Relaxed crystal structures

CrFe3 (Pm-3m), relaxed in r2SCAN:
{"group": "Pm-3m", "cell": {"a": 3.629}, "sites": [["Cr", "1a", 0, 0, 0], ["Fe", "3c", 0, 0.5, 0.5]]}

Sc3In (Pm-3m), relaxed in r2SCAN:
{"group": "Pm-3m", "cell": {"a": 4.525}, "sites": [["Sc", "3c", 0, 0.5, 0.5], ["In", "1a", 0, 0, 0]]}

Fe (Fm-3m), relaxed in r2SCAN:
{"group": "Fm-3m", "cell": {"a": 3.649}, "sites": [["Fe", "4a", 0, 0, 0]]}
